Relaxed structures from a DFT study of the aqueous cleavage of the Ge-H bond of Ge(GeH3)2(OH)-H (a cluster model of germanium) by F⁻; 3 further explicit waters

They can include metastable forms and fragments. Learned potentials proposed many of the starting structures.

The reactants' complex (1 F, 3 Ge, 14 H and 4 O atoms, charge -1, singlet), relaxed in B3LYP-D4 in a continuum of water:
22
pbc="F F F"
O -1.098 -0.868 -1.091
Ge 0.731 -0.884 -1.189
Ge 1.478 0.897 -2.688
Ge 1.668 -0.744 1.064
H 1.008 -2.266 -1.825
F -1.955 1.061 0.405
O -1.857 -0.319 2.587
O -0.263 3.022 0.341
O -1.938 -2.61 0.923
H -1.426 -0.088 -0.554
H 1.46 2.271 -1.986
H 0.569 0.982 -3.932
H 2.924 0.623 -3.151
H 1.26 -1.964 1.914
H 3.209 -0.702 0.978
H 1.186 0.535 1.775
H -1.883 0.256 1.767
H -0.953 -0.228 2.922
H -0.907 2.26 0.356
H 0.368 2.792 -0.357
H -1.651 -2.109 0.125
H -1.928 -1.915 1.617

The products' complex (1 F, 3 Ge, 14 H and 4 O atoms, charge -1, singlet), relaxed in B3LYP-D4 in a continuum of water:
22
pbc="F F F"
O -1.007 0.308 0.029
Ge 0.596 0.265 0.73
Ge 1.145 -1.913 1.72
Ge 2.281 1.4 -0.648
H 0.266 -1.482 -1.985
F 0.474 1.361 2.207
O -2.958 1.615 1.254
O -1.149 1.574 -2.284
O -2.253 -2.022 0.098
H -1.762 -1.143 0.071
H 1 -3.021 0.658
H 0.189 -2.218 2.891
H 2.595 -1.918 2.247
H 1.697 2.699 -1.242
H 3.521 1.751 0.2
H 2.719 0.48 -1.804
H -2.828 2.55 1.037
H -2.194 1.142 0.806
H -1.079 1.095 -1.401
H -0.37 2.149 -2.306
H 0.669 -1.984 -2.39
H -1.551 -2.689 0.112

An intermediate (1 F, 3 Ge, 14 H and 4 O atoms, charge -1, singlet), relaxed in B3LYP-D4 in a continuum of water:
22
pbc="F F F"
O -1.56 1.666 0.225
Ge -0.344 0.505 -0.747
Ge -1.085 0.816 -3.042
Ge -0.873 -1.618 0.32
H 0.88 1.308 -0.28
F 1.266 -0.758 -1.732
O 2.066 0.419 2.501
O 2.979 -0.882 0.174
O -0.662 1.17 2.718
H -2.479 1.382 0.112
H -1.404 -0.549 -3.691
H -2.361 1.686 -3.125
H 0.007 1.496 -3.897
H -2.132 -1.499 1.213
H -1.162 -2.696 -0.748
H 0.281 -2.135 1.205
H 1.108 0.634 2.472
H 2.278 -0.03 1.653
H 3.084 -1.819 0.395
H 2.322 -0.866 -0.586
H -1.063 1.376 1.828
H -1.148 0.393 3.031

An intermediate (1 F, 3 Ge, 14 H and 4 O atoms, charge -1, singlet), relaxed in B3LYP-D4 in a continuum of water:
22
pbc="F F F"
O -0.453 -0.114 -1.229
Ge 1.132 -0.543 -0.488
Ge 1.745 -2.751 -1.338
Ge 1.241 0.139 1.864
H -1.248 1.953 -0.239
F 2.262 0.635 -1.337
O -2.805 0.984 1.441
O -2.493 -1.512 0.175
O 0.879 3.16 -1.003
H -0.809 0.763 -0.828
H 3.209 -3.045 -0.971
H 1.565 -2.762 -2.866
H 0.82 -3.792 -0.686
H -0.047 -0.32 2.566
H 2.46 -0.534 2.521
H 1.38 1.668 1.948
H -3.659 1.419 1.295
H -2.184 1.411 0.766
H -1.778 -1.178 -0.408
H -2.721 -0.71 0.696
H 1.471 2.408 -1.179
H 0.036 2.721 -0.698
